Relaxed structures from a DFT study of an interstitial O2 molecule in amorphous In-Ga oxide (In:Ga = 1:2)

They can include metastable forms and reference structures, such as a clean host or a free molecule. Learned potentials proposed many of the starting structures, and made any amorphous part.

A periodic cell (Ga48In24O110, net moment 2 μB), relaxed in r2SCAN:
182
Lattice="13.0972 0 0 0 13.0972 0 0 0 13.0972" pbc="T T T"
O 10.608 9.424 0.01
O 0.794 6.038 0.157
O 3.194 8.969 0.303
Ga 10.229 11.217 0.304
O 8.348 10.854 0.454
Ga 13.055 1.933 0.552
O 0.786 10.476 0.645
O 11.162 12.8 0.62
In 4.496 0.172 0.814
Ga 2.764 3.413 0.819
O 3.526 5.447 0.852
Ga 8.418 6.076 0.96
O 5.753 11.567 0.952
O 6.686 5.746 1.123
O 12.665 8.149 1.209
O 6.261 1.464 1.279
O 0.678 0.525 1.447
Ga 11.1 4.232 1.363
O 3.182 1.669 1.451
O 11.554 2.477 1.56
O 9.06 7.785 1.622
O 9.339 4.646 1.751
In 10.043 1.044 1.89
Ga 0.088 6.53 1.907
Ga 7.062 10.859 2.029
In 12.861 11.811 2.017
In 1.821 9.166 2.081
In 10.957 8.709 2.296
O 10.966 10.832 2.272
O 3.247 12.255 2.347
O 12.52 4.877 2.433
O 6.785 9.063 2.397
Ga 2.119 0.612 2.617
O 2.425 3.998 2.624
Ga 3.064 5.759 2.616
O 1.749 7.07 2.561
Ga 6.738 2.064 2.902
O 8.516 1.575 3.24
O 3.589 9.462 3.171
O 8.256 11.846 3.229
Ga 8.197 8.217 3.312
O 6.739 3.819 3.376
Ga 8.425 4.612 3.427
O 0.641 10.272 3.4
O 11.782 7.181 3.454
O 10.941 0.125 3.582
O 4.525 6.308 3.571
In 5.188 8.304 3.729
Ga 3.946 11.194 3.661
O 8.371 6.377 3.789
O 5.765 11.18 3.756
Ga 10.06 11.477 3.827
O 0.517 12.834 3.872
O 9.613 9.343 3.967
O 5.878 0.947 4.127
O 2.653 1.297 4.245
O 0.32 2.636 4.215
Ga 12.999 4.428 4.173
Ga 2.256 3.153 4.333
Ga 6.893 12.43 4.403
O 9.605 3.861 4.548
Ga 12.407 1.069 4.613
In 5.413 4.802 4.816
O 7.016 8.089 4.835
Ga 1.11 11.35 4.827
Ga 9.208 2.07 4.885
O 4.06 3.26 4.921
O 1.594 4.879 4.91
Ga 4.294 1.425 5.051
Ga 11.259 6.815 5.155
O 2.948 11.568 5.21
O 10.968 2.025 5.452
O 11.907 5.096 5.492
O 10.636 11.366 5.628
Ga 7.97 6.611 5.714
O 4.874 9.097 5.758
O 7.152 4.988 5.918
O 9.681 7.184 6.042
O 2.087 7.927 6.018
O 7.284 12.603 6.135
Ga 10.828 3.748 6.224
O 11.97 8.217 6.174
In 10.029 9.355 6.182
O 8.038 2.054 6.269
O 12.87 0.411 6.374
O 4.52 5.921 6.36
O 0.633 10.559 6.407
O 4.564 0.351 6.545
In 2.489 5.871 6.53
Ga 0.537 8.737 6.537
Ga 6.58 9.066 6.468
O 8.081 10.135 6.471
Ga 6.48 1.042 6.912
Ga 3.528 8.767 6.905
Ga 11.361 12.51 6.927
O 2.294 2.352 7.012
O 5.766 2.754 7.001
Ga 3.388 12.062 7.014
O 9.424 4.407 7.234
Ga 7.568 3.665 7.288
O 7.192 7.5 7.311
Ga 1.071 1.147 7.571
Ga 7.476 11.469 7.678
O 10.379 0.712 7.782
O 11.869 3.288 7.821
O 3.444 10.367 7.87
O 1.904 12.635 7.949
In 3.998 2.778 8.098
O 1.437 5.162 8.174
In 5.546 6.223 8.232
O 6.243 10.117 8.222
O 3.603 7.543 8.295
O 10.076 9.155 8.288
O 11.671 5.944 8.358
O 11.868 11.512 8.385
O 6.663 0.022 8.48
O 0.635 8.709 8.461
In 0.739 10.95 8.587
Ga 12.867 4.595 8.67
O 7.212 4.991 8.703
Ga 9.871 5.379 8.678
Ga 11.473 1.772 8.858
O 7.895 2.595 8.922
O 4.179 4.733 8.872
In 11.645 7.88 9.135
In 8.188 8.322 9.095
O 8.734 11.717 9.053
In 8.711 0.757 9.17
O 0.171 1.465 9.203
Ga 4.843 10.501 9.402
O 4.167 12.284 9.494
O 4.84 1.859 9.731
Ga 2.578 4.92 9.707
O 9.647 6.932 9.671
O 6.451 7.418 9.762
In 2.275 8.205 9.793
In 10.451 10.729 9.77
Ga 7.761 3.955 10.144
Ga 5.669 0.199 10.179
O 2.417 3.167 10.211
O 10.35 1.48 10.291
O 9.602 4.458 10.32
O 11.944 9.487 10.45
O 1.768 10.901 10.416
O 13.021 4.076 10.472
O 4.161 9.175 10.594
O 1.943 6.283 10.697
O 8.687 9.553 10.793
O 12.627 12.344 10.792
Ga 2.805 12.401 10.755
Ga 0.808 2.289 10.879
O 5.928 11.224 10.918
O 7.471 0.429 10.969
Ga 3.768 2.143 11.225
O 11.907 6.753 11.17
Ga 5.489 7.875 11.167
O 2.236 0.946 11.28
In 7.918 11.471 11.339
Ga 10.201 5.869 11.405
O 10.025 11.991 11.572
O 4.522 6.453 11.691
O 1.328 8.579 11.667
O 6.952 3.714 11.771
Ga 12.95 5.253 11.91
O 13.012 12.054 11.897
O 5.047 0.805 11.983
Ga 10.645 0.79 11.987
O 12.401 1.585 11.974
In 12.386 8.586 12.274
Ga 1.98 10.215 12.347
O 8.861 6.646 12.36
O 3.3 11.598 12.415
In 7.155 1.772 12.542
O 6.384 8.75 12.509
O 4.083 3.375 12.559
In 2.649 6.92 12.664
In 4.928 10.245 12.684
O 11.275 4.885 12.766
In 8.521 8.726 12.766
In 5.427 4.96 12.857
O 1.141 3.181 12.967
O 9.208 1.431 13.085

A periodic cell (Ga48In24O110, net moment 2 μB), relaxed in HSE06:
182
Lattice="13.0972 0 0 0 13.0972 0 0 0 13.0972" pbc="T T T"
O 10.6 9.446 0.004
O 0.806 6.019 0.14
O 3.199 8.947 0.286
Ga 10.217 11.228 0.292
O 8.341 10.862 0.448
Ga 13.05 1.905 0.559
O 11.137 12.799 0.629
O 0.81 10.445 0.663
In 4.524 0.185 0.83
Ga 2.765 3.395 0.819
O 3.532 5.461 0.836
Ga 8.421 6.096 0.966
O 5.745 11.562 0.957
O 6.7 5.716 1.096
O 12.592 8.098 1.165
O 6.275 1.472 1.277
O 3.183 1.655 1.449
Ga 11.099 4.237 1.361
O 0.667 0.503 1.472
O 11.55 2.481 1.549
O 9.052 7.805 1.623
O 9.35 4.674 1.76
In 10.052 1.049 1.893
Ga 0.094 6.531 1.883
Ga 7.058 10.865 2.039
In 12.888 11.775 2.026
In 1.875 9.166 2.079
In 10.951 8.71 2.295
O 10.998 10.829 2.295
O 3.265 12.26 2.347
O 12.507 4.898 2.438
O 6.786 9.073 2.419
O 1.753 7.079 2.53
Ga 2.127 0.601 2.615
O 2.443 4.014 2.609
Ga 3.079 5.774 2.589
Ga 6.747 2.072 2.902
O 8.527 1.594 3.232
O 3.629 9.462 3.159
O 8.262 11.85 3.235
Ga 8.201 8.229 3.321
O 6.737 3.823 3.379
Ga 8.417 4.622 3.423
O 0.694 10.266 3.388
O 11.798 7.215 3.466
O 10.922 0.144 3.602
O 4.525 6.314 3.572
In 5.204 8.297 3.743
Ga 3.961 11.194 3.654
O 8.332 6.383 3.777
O 5.774 11.205 3.752
Ga 10.072 11.485 3.831
O 0.502 12.816 3.891
O 9.614 9.351 3.965
O 5.887 0.958 4.125
O 2.66 1.307 4.232
O 0.319 2.635 4.197
Ga 12.992 4.423 4.171
Ga 2.262 3.159 4.302
Ga 6.901 12.444 4.406
Ga 12.405 1.072 4.622
O 9.586 3.877 4.556
In 5.403 4.806 4.816
O 7.022 8.1 4.846
Ga 1.122 11.337 4.824
Ga 9.211 2.085 4.88
O 4.061 3.264 4.903
O 1.585 4.864 4.91
Ga 4.298 1.434 5.053
Ga 11.27 6.831 5.153
O 2.956 11.559 5.195
O 10.968 2.054 5.45
O 11.897 5.102 5.48
O 10.639 11.36 5.636
Ga 7.964 6.616 5.712
O 4.879 9.072 5.765
O 7.133 5 5.916
O 9.676 7.201 6.005
O 2.079 7.908 6.051
O 7.288 12.605 6.138
Ga 10.814 3.767 6.227
O 11.966 8.213 6.204
In 10.017 9.357 6.179
O 8.033 2.064 6.255
O 12.859 0.431 6.39
O 4.497 5.901 6.368
O 0.645 10.546 6.4
O 4.572 0.335 6.521
In 2.475 5.852 6.522
Ga 6.583 9.066 6.481
O 8.08 10.136 6.485
Ga 0.534 8.731 6.556
Ga 6.488 1.038 6.914
Ga 3.532 8.759 6.912
Ga 11.366 12.503 6.936
O 5.761 2.737 7
Ga 3.391 12.057 6.993
O 2.323 2.334 7.051
O 9.411 4.436 7.233
Ga 7.559 3.669 7.278
O 7.193 7.5 7.317
Ga 1.082 1.143 7.582
Ga 7.476 11.474 7.682
O 10.384 0.7 7.795
O 11.831 3.31 7.846
O 3.457 10.372 7.854
O 1.905 12.622 7.923
In 4.019 2.781 8.115
O 1.434 5.147 8.169
In 5.53 6.222 8.233
O 6.237 10.133 8.216
O 3.619 7.559 8.31
O 10.062 9.148 8.284
O 11.678 5.948 8.38
O 11.877 11.502 8.39
O 6.668 0.028 8.484
O 0.64 8.723 8.474
In 0.75 10.953 8.574
Ga 12.867 4.592 8.681
O 7.164 4.965 8.7
Ga 9.889 5.364 8.689
Ga 11.472 1.771 8.858
O 7.912 2.595 8.908
O 4.167 4.73 8.87
In 11.625 7.882 9.128
In 8.188 8.304 9.101
O 8.735 11.727 9.055
In 8.714 0.761 9.179
O 0.172 1.49 9.199
Ga 4.843 10.506 9.399
O 4.168 12.281 9.511
O 4.834 1.856 9.746
Ga 2.571 4.916 9.704
O 9.643 6.924 9.662
O 6.443 7.424 9.753
In 2.279 8.214 9.79
In 10.44 10.724 9.755
Ga 7.743 3.945 10.131
Ga 5.667 0.198 10.187
O 10.35 1.48 10.291
O 2.417 3.18 10.254
O 9.576 4.47 10.326
O 11.902 9.466 10.445
O 1.758 10.907 10.405
O 13.032 4.086 10.482
O 4.165 9.182 10.589
O 1.973 6.303 10.677
O 8.675 9.555 10.784
O 12.652 12.345 10.813
Ga 2.807 12.389 10.765
Ga 0.813 2.288 10.894
O 5.937 11.227 10.918
O 7.468 0.431 10.974
Ga 3.767 2.138 11.239
O 11.888 6.752 11.172
Ga 5.49 7.882 11.162
O 2.241 0.94 11.27
In 7.922 11.474 11.322
Ga 10.184 5.875 11.408
O 10.019 11.994 11.561
O 4.54 6.457 11.697
O 1.312 8.579 11.656
O 6.94 3.694 11.756
Ga 12.922 5.265 11.909
O 12.956 11.975 11.899
O 5.042 0.796 11.994
Ga 10.634 0.795 11.99
O 12.402 1.564 11.979
In 12.367 8.584 12.258
Ga 1.985 10.191 12.346
O 8.871 6.673 12.372
O 3.295 11.567 12.407
In 7.166 1.773 12.543
O 6.386 8.762 12.498
O 4.093 3.365 12.579
In 2.653 6.912 12.645
In 4.938 10.255 12.674
O 11.263 4.883 12.763
In 5.426 4.957 12.848
In 8.523 8.745 12.763
O 1.146 3.14 12.985
O 9.207 1.436 13.092

A periodic cell (Ga48In24O110, charge -1, net moment 1 μB), relaxed in r2SCAN:
182
Lattice="13.0972 0 0 0 13.0972 0 0 0 13.0972" pbc="T T T"
O 10.596 9.4 0.01
O 0.801 6.054 0.154
Ga 10.257 11.201 0.298
Ga 13.077 1.924 0.548
O 3.343 8.733 0.502
O 8.349 10.858 0.476
O 11.174 12.79 0.626
In 4.504 0.162 0.802
Ga 2.773 3.432 0.839
O 0.855 10.543 0.806
O 3.516 5.39 0.87
O 5.691 11.504 0.898
Ga 8.434 6.065 0.963
O 6.704 5.723 1.134
O 12.637 8.136 1.196
O 6.291 1.43 1.274
Ga 11.11 4.225 1.386
O 0.682 0.547 1.496
O 3.204 1.679 1.452
O 11.576 2.474 1.56
O 9.058 7.775 1.63
O 9.344 4.633 1.762
In 10.057 1.043 1.869
Ga 0.101 6.544 1.913
Ga 7.02 10.854 2.002
In 1.884 9.183 2.072
In 12.859 11.824 2.082
In 10.96 8.704 2.304
O 10.964 10.823 2.27
O 6.783 9.058 2.404
O 3.277 12.279 2.37
O 12.519 4.897 2.453
Ga 2.143 0.631 2.625
Ga 3.055 5.758 2.628
O 1.746 7.069 2.59
O 2.411 3.997 2.667
Ga 6.745 2.057 2.898
O 8.527 1.575 3.231
O 8.248 11.851 3.208
Ga 8.197 8.215 3.317
O 3.583 9.489 3.256
O 6.735 3.811 3.38
Ga 8.417 4.611 3.433
O 11.801 7.208 3.493
O 0.666 10.243 3.462
O 10.968 0.12 3.557
O 4.529 6.307 3.571
In 5.184 8.307 3.724
Ga 3.953 11.22 3.702
O 5.776 11.198 3.732
O 8.389 6.374 3.796
Ga 10.042 11.478 3.801
O 0.533 12.833 3.91
O 9.61 9.341 3.969
O 5.88 0.946 4.122
Ga 13.014 4.451 4.192
O 2.656 1.311 4.26
O 0.318 2.654 4.257
Ga 2.255 3.166 4.385
Ga 6.908 12.43 4.402
O 9.605 3.864 4.55
Ga 12.413 1.073 4.613
In 5.406 4.815 4.829
O 7.016 8.074 4.834
Ga 9.2 2.077 4.88
O 4.071 3.264 4.942
Ga 1.14 11.342 4.855
O 1.596 4.893 4.962
Ga 4.303 1.427 5.053
Ga 11.275 6.838 5.188
O 2.973 11.608 5.252
O 10.959 2.02 5.447
O 11.9 5.105 5.502
O 10.598 11.39 5.598
Ga 7.978 6.611 5.72
O 4.889 9.082 5.766
O 7.154 4.99 5.912
O 2.082 7.955 6.043
O 9.683 7.2 6.053
O 7.273 12.613 6.138
Ga 10.826 3.748 6.227
O 11.972 8.227 6.249
In 10.021 9.381 6.189
O 8.019 2.065 6.252
O 12.848 0.425 6.388
O 4.511 5.934 6.379
O 8.065 10.16 6.422
Ga 6.591 9.058 6.468
O 0.652 10.598 6.451
O 4.572 0.385 6.564
In 2.48 5.91 6.585
Ga 0.545 8.782 6.586
Ga 6.475 1.052 6.93
Ga 3.542 8.774 6.923
Ga 11.305 12.543 6.895
O 2.289 2.387 7.009
O 5.77 2.773 7.031
Ga 3.416 12.083 7.078
O 9.415 4.409 7.23
Ga 7.562 3.666 7.291
O 7.193 7.494 7.316
Ga 1.071 1.166 7.55
Ga 7.498 11.471 7.677
O 10.355 0.745 7.778
O 11.863 3.292 7.826
O 3.554 10.378 7.865
O 1.905 12.666 7.965
In 3.99 2.813 8.113
O 1.424 5.182 8.219
O 11.654 5.931 8.346
In 5.536 6.241 8.252
O 3.575 7.575 8.334
O 10.02 9.164 8.286
O 6.32 10.081 8.265
O 11.744 11.44 8.282
O 6.682 0.028 8.486
O 0.611 8.75 8.493
In 0.619 11.058 8.631
Ga 12.856 4.596 8.692
O 7.2 4.98 8.708
Ga 9.851 5.382 8.676
Ga 11.469 1.771 8.862
O 7.917 2.587 8.925
O 4.157 4.766 8.886
In 11.623 7.885 9.056
In 8.172 8.344 9.109
O 8.742 11.718 9.052
In 8.72 0.744 9.207
O 0.171 1.471 9.179
Ga 4.891 10.493 9.413
O 4.208 12.304 9.411
O 4.85 1.873 9.728
O 9.636 6.932 9.668
Ga 2.573 4.992 9.754
O 6.465 7.397 9.784
In 10.443 10.741 9.813
In 2.267 8.375 9.855
Ga 7.761 3.945 10.145
Ga 5.682 0.198 10.184
O 2.422 3.217 10.245
O 1.918 10.818 10.225
O 10.377 1.458 10.309
O 9.602 4.451 10.316
O 11.874 9.406 10.439
O 13.02 4.057 10.486
O 4.211 9.165 10.626
O 12.678 12.105 10.638
O 1.971 6.401 10.715
Ga 2.844 12.397 10.653
Ga 0.821 2.254 10.847
O 8.661 9.56 10.816
O 5.883 11.265 10.926
O 7.472 0.418 10.988
O 2.256 0.934 11.198
Ga 3.777 2.148 11.222
O 11.918 6.691 11.155
Ga 5.519 7.849 11.203
Ga 10.205 5.86 11.396
In 7.862 11.447 11.407
O 9.985 11.969 11.592
O 4.556 6.413 11.704
O 6.972 3.7 11.78
O 1.313 8.742 11.768
O 12.97 11.648 11.838
Ga 12.95 5.204 11.949
Ga 10.733 0.695 11.972
O 5.028 0.791 11.973
O 12.475 1.513 11.965
Ga 1.541 10.571 12.192
In 12.349 8.497 12.25
O 8.875 6.639 12.365
O 3.166 11.58 12.362
O 6.378 8.788 12.516
In 7.213 1.766 12.553
O 4.1 3.353 12.572
In 2.68 6.937 12.695
In 4.727 10.146 12.716
O 11.271 4.865 12.785
In 8.505 8.722 12.783
In 5.439 4.932 12.877
O 1.142 3.205 12.993
O 9.257 1.419 13.059

A periodic cell (Ga48In24O110, charge -1, net moment 1 μB), relaxed in HSE06:
182
Lattice="13.0972 0 0 0 13.0972 0 0 0 13.0972" pbc="T T T"
O 0.862 5.974 0.107
Ga 10.25 11.211 0.288
O 3.342 8.734 0.454
O 8.345 10.873 0.475
Ga 13.079 1.883 0.553
O 11.159 12.784 0.64
In 4.542 0.181 0.827
Ga 2.783 3.413 0.831
O 0.828 10.448 0.805
O 3.546 5.394 0.854
O 5.688 11.506 0.911
Ga 8.452 6.09 0.966
O 6.734 5.696 1.109
O 12.462 7.963 1.112
O 6.311 1.452 1.266
Ga 11.114 4.228 1.376
O 0.686 0.503 1.501
O 3.22 1.67 1.468
O 11.588 2.479 1.556
O 9.06 7.8 1.639
O 9.362 4.665 1.772
Ga 0.157 6.495 1.807
In 10.074 1.05 1.877
Ga 7.023 10.862 2.014
In 1.955 9.185 2.065
In 12.889 11.774 2.08
In 10.97 8.677 2.348
O 11 10.797 2.297
O 6.785 9.07 2.427
O 3.293 12.277 2.37
O 12.484 4.948 2.468
O 1.763 7.077 2.513
Ga 2.152 0.617 2.619
O 2.409 4.021 2.638
Ga 3.085 5.769 2.596
Ga 6.754 2.071 2.899
O 8.537 1.595 3.221
O 3.637 9.488 3.232
O 8.254 11.857 3.217
Ga 8.199 8.228 3.326
O 6.74 3.821 3.384
Ga 8.418 4.628 3.431
O 0.735 10.243 3.438
O 10.944 0.134 3.575
O 4.531 6.312 3.576
O 11.845 7.304 3.618
In 5.205 8.298 3.741
Ga 3.97 11.22 3.697
O 5.785 11.225 3.734
O 8.37 6.387 3.8
Ga 10.055 11.484 3.802
O 0.506 12.817 3.919
O 9.598 9.356 3.98
O 5.881 0.962 4.114
O 2.648 1.322 4.248
O 0.304 2.669 4.234
Ga 12.995 4.47 4.196
Ga 2.247 3.177 4.336
Ga 6.915 12.448 4.407
Ga 12.409 1.08 4.619
O 9.591 3.878 4.557
In 5.398 4.814 4.835
O 7.019 8.086 4.846
Ga 1.145 11.337 4.848
Ga 9.197 2.094 4.876
O 4.061 3.271 4.905
O 1.585 4.888 4.951
Ga 4.297 1.441 5.051
O 2.974 11.596 5.234
Ga 11.284 6.859 5.261
O 10.952 2.039 5.446
O 11.888 5.107 5.515
O 10.601 11.383 5.607
Ga 7.965 6.622 5.726
O 4.884 9.064 5.769
O 7.136 5.004 5.912
O 9.665 7.229 6.059
O 2.077 7.937 6.07
O 7.275 12.63 6.142
O 8.008 2.08 6.24
Ga 10.814 3.753 6.237
In 9.968 9.399 6.183
O 12.838 0.447 6.398
O 4.489 5.913 6.385
O 11.961 8.185 6.435
O 8.032 10.184 6.416
O 0.635 10.585 6.426
O 4.573 0.369 6.536
Ga 6.578 9.066 6.484
In 2.467 5.89 6.569
Ga 0.553 8.78 6.61
Ga 6.474 1.055 6.932
Ga 3.543 8.769 6.933
Ga 11.316 12.533 6.905
O 5.754 2.763 7.022
O 2.317 2.365 7.054
Ga 3.412 12.078 7.05
O 9.403 4.427 7.232
Ga 7.551 3.672 7.282
O 7.176 7.502 7.323
Ga 1.08 1.158 7.565
Ga 7.487 11.485 7.685
O 10.361 0.73 7.79
O 11.837 3.298 7.846
O 3.564 10.387 7.85
O 1.896 12.643 7.931
In 4.006 2.812 8.138
O 1.423 5.172 8.208
In 5.517 6.246 8.256
O 3.604 7.592 8.346
O 9.962 9.196 8.269
O 6.309 10.099 8.266
O 11.764 11.447 8.302
O 11.658 5.922 8.369
O 6.676 0.038 8.491
O 0.658 8.787 8.506
In 0.634 11.05 8.626
Ga 12.858 4.587 8.693
O 7.152 4.96 8.702
Ga 9.864 5.374 8.684
Ga 11.473 1.761 8.864
O 7.925 2.59 8.913
O 4.15 4.762 8.883
In 11.591 7.912 8.941
In 8.163 8.337 9.118
O 8.737 11.738 9.053
In 8.719 0.753 9.212
O 0.175 1.485 9.184
Ga 4.886 10.505 9.416
O 4.199 12.302 9.443
O 9.639 6.941 9.636
O 4.852 1.874 9.748
Ga 2.567 4.982 9.745
O 6.462 7.4 9.781
In 10.428 10.745 9.803
In 2.28 8.376 9.857
Ga 7.743 3.942 10.13
Ga 5.675 0.198 10.198
O 1.91 10.826 10.231
O 10.373 1.461 10.307
O 2.427 3.223 10.276
O 9.571 4.476 10.321
O 11.821 9.365 10.38
O 13.037 4.059 10.484
O 4.219 9.172 10.625
O 2.02 6.415 10.694
O 12.674 12.066 10.688
Ga 2.847 12.384 10.693
O 8.644 9.572 10.81
Ga 0.83 2.253 10.868
O 5.89 11.268 10.933
O 7.465 0.426 10.997
O 2.259 0.931 11.195
Ga 3.776 2.14 11.237
O 11.904 6.683 11.151
Ga 5.53 7.861 11.204
Ga 10.195 5.881 11.388
In 7.864 11.456 11.398
O 9.976 11.982 11.583
O 4.594 6.415 11.715
O 1.275 8.72 11.748
O 6.971 3.683 11.767
Ga 12.917 5.225 11.918
O 12.96 11.586 11.856
Ga 10.723 0.701 11.972
O 5.004 0.768 11.983
O 12.468 1.498 11.97
In 12.303 8.507 12.203
Ga 1.541 10.524 12.196
O 8.895 6.675 12.375
O 3.146 11.54 12.378
O 6.387 8.801 12.516
In 7.245 1.774 12.557
O 4.122 3.341 12.588
In 2.711 6.921 12.669
In 4.743 10.159 12.71
O 11.266 4.855 12.774
In 8.516 8.749 12.783
In 5.454 4.924 12.87
O 1.168 3.13 13
O 9.27 1.427 13.071
O 10.587 9.436 13.071

A periodic cell (Ga48In24O110, charge -2), relaxed in r2SCAN:
182
Lattice="13.0972 0 0 0 13.0972 0 0 0 13.0972" pbc="T T T"
O 10.606 9.355 0.031
O 0.654 6.236 0.157
Ga 10.29 11.185 0.258
O 8.375 10.903 0.396
Ga 13.025 2.001 0.536
O 3.209 8.852 0.511
O 11.227 12.781 0.583
O 0.664 10.69 0.661
In 4.495 0.301 0.87
Ga 2.627 3.593 0.966
Ga 8.363 6.086 1.006
O 5.644 11.567 1.013
O 3.442 5.414 1.073
O 6.295 1.51 1.246
O 6.644 5.684 1.166
O 12.754 8.328 1.286
O 0.706 0.677 1.496
Ga 11.04 4.223 1.489
O 3.198 1.883 1.579
O 11.533 2.458 1.599
O 8.922 7.836 1.593
O 9.267 4.632 1.776
In 10.049 1.004 1.85
Ga 7.107 10.86 1.866
Ga 13.069 6.599 1.952
In 1.711 9.221 2.04
In 12.797 11.949 2.05
In 10.868 8.773 2.219
O 10.888 10.873 2.245
O 12.528 4.855 2.403
O 6.679 9.151 2.416
O 3.28 12.453 2.413
Ga 2.103 0.811 2.706
O 1.604 7.1 2.719
O 2 4.136 2.787
Ga 6.784 2.038 2.893
Ga 2.902 5.767 2.857
O 11.458 7.025 3.13
O 8.568 1.632 3.191
O 3.451 9.523 3.22
O 8.141 11.821 3.208
Ga 8.078 8.264 3.289
O 6.682 3.771 3.428
O 0.609 10.39 3.384
Ga 8.331 4.625 3.451
O 10.897 0.086 3.569
O 8.263 6.407 3.73
Ga 3.849 11.248 3.679
O 4.383 6.338 3.807
In 5.057 8.406 3.834
Ga 9.974 11.459 3.824
O 9.517 9.376 3.919
O 0.453 12.934 3.873
O 5.9 0.798 3.966
Ga 0.266 4.419 4.014
O 5.581 11.014 4.139
O 2.599 1.207 4.436
O 0.373 2.644 4.518
O 9.579 3.931 4.537
Ga 6.817 12.262 4.48
Ga 12.369 1.105 4.663
O 4.082 3.158 4.761
O 6.947 8.114 4.834
Ga 1.049 11.458 4.83
Ga 4.372 1.355 4.853
Ga 9.202 2.136 4.863
In 5.323 4.761 4.915
Ga 11.178 6.734 4.921
Ga 2.208 3.005 5.135
O 1.716 4.877 5.202
O 2.863 11.57 5.244
O 12.009 5.113 5.288
O 10.953 2.075 5.404
O 11.89 8.343 5.543
O 10.527 11.352 5.645
Ga 7.913 6.634 5.678
O 7.135 4.992 5.879
O 4.755 8.661 5.947
O 9.669 7.114 5.959
O 2.004 8.105 6.113
In 9.96 9.292 6.13
O 7.982 2.042 6.189
Ga 10.96 3.821 6.158
O 7.323 12.596 6.17
Ga 0.353 8.861 6.251
O 0.385 10.696 6.336
O 12.829 0.413 6.404
O 4.637 0.451 6.436
O 7.968 10.095 6.407
Ga 6.466 9.013 6.531
O 4.344 5.224 6.739
In 2.458 6.131 6.753
Ga 6.452 1.019 6.948
Ga 11.334 12.446 6.933
O 2.298 2.431 6.985
O 5.811 2.776 7.045
Ga 3.526 12.157 6.951
Ga 7.601 3.636 7.229
O 9.477 4.276 7.211
Ga 3.405 9.024 7.162
O 7.136 7.427 7.315
Ga 1.098 1.126 7.523
O 4.448 10.697 7.522
O 10.348 0.721 7.698
O 12.012 3.25 7.741
Ga 7.48 11.405 7.697
O 1.994 12.656 7.84
In 4.077 3.073 8.108
O 13.015 8.82 8.099
O 10.019 9.115 8.244
O 1.506 5.085 8.319
In 5.534 6.185 8.323
O 3.656 7.433 8.26
O 11.535 5.803 8.373
O 6.563 9.908 8.532
O 11.864 11.618 8.49
O 6.595 13.038 8.501
O 2.364 9.774 8.557
In 0.736 11.015 8.579
Ga 11.499 1.74 8.744
Ga 12.87 4.608 8.72
O 7.312 4.967 8.659
Ga 9.718 5.299 8.686
O 0.559 7.621 8.723
O 7.867 2.54 8.905
O 8.778 11.716 9.039
O 0.195 1.377 9.15
In 8.101 8.347 9.094
In 8.735 0.733 9.155
In 11.47 7.713 9.253
O 4.354 4.748 9.383
Ga 4.936 10.558 9.421
O 4.045 12.282 9.624
O 4.768 1.852 9.696
O 9.512 6.868 9.661
In 10.486 10.654 9.758
Ga 2.603 4.938 9.877
O 6.501 7.257 9.899
In 2.332 8.162 9.871
O 2.38 3.139 10.142
Ga 7.698 3.9 10.132
Ga 5.606 0.198 10.21
O 10.431 1.428 10.231
O 9.54 4.373 10.353
O 12.989 3.999 10.512
O 11.862 9.34 10.526
O 4.251 9.195 10.623
O 1.172 11.503 10.63
Ga 0.791 2.218 10.773
O 8.714 9.552 10.8
Ga 2.695 12.533 10.822
O 7.479 0.435 10.95
O 2.008 6.295 10.89
O 5.907 11.335 10.955
Ga 3.761 2.233 11.224
O 11.841 6.597 11.232
Ga 5.526 7.888 11.23
In 7.922 11.461 11.288
O 2.229 1.076 11.45
Ga 10.187 5.707 11.483
O 10.101 11.949 11.541
O 1.347 8.783 11.688
O 6.888 3.682 11.759
Ga 10.733 0.71 11.923
O 4.547 6.551 11.93
O 5.026 0.888 12.02
O 12.492 1.478 11.954
Ga 12.979 5.016 12.098
Ga 1.575 10.55 12.212
In 12.424 8.388 12.29
O 8.875 6.582 12.402
O 3.171 11.559 12.401
In 7.216 1.759 12.522
O 6.402 8.87 12.518
O 3.9 3.495 12.559
In 8.528 8.69 12.714
In 4.747 10.205 12.743
O 11.241 4.73 12.834
In 2.658 6.961 12.836
In 5.371 4.919 12.912
O 9.268 1.374 13.023
O 0.974 3.435 13.062
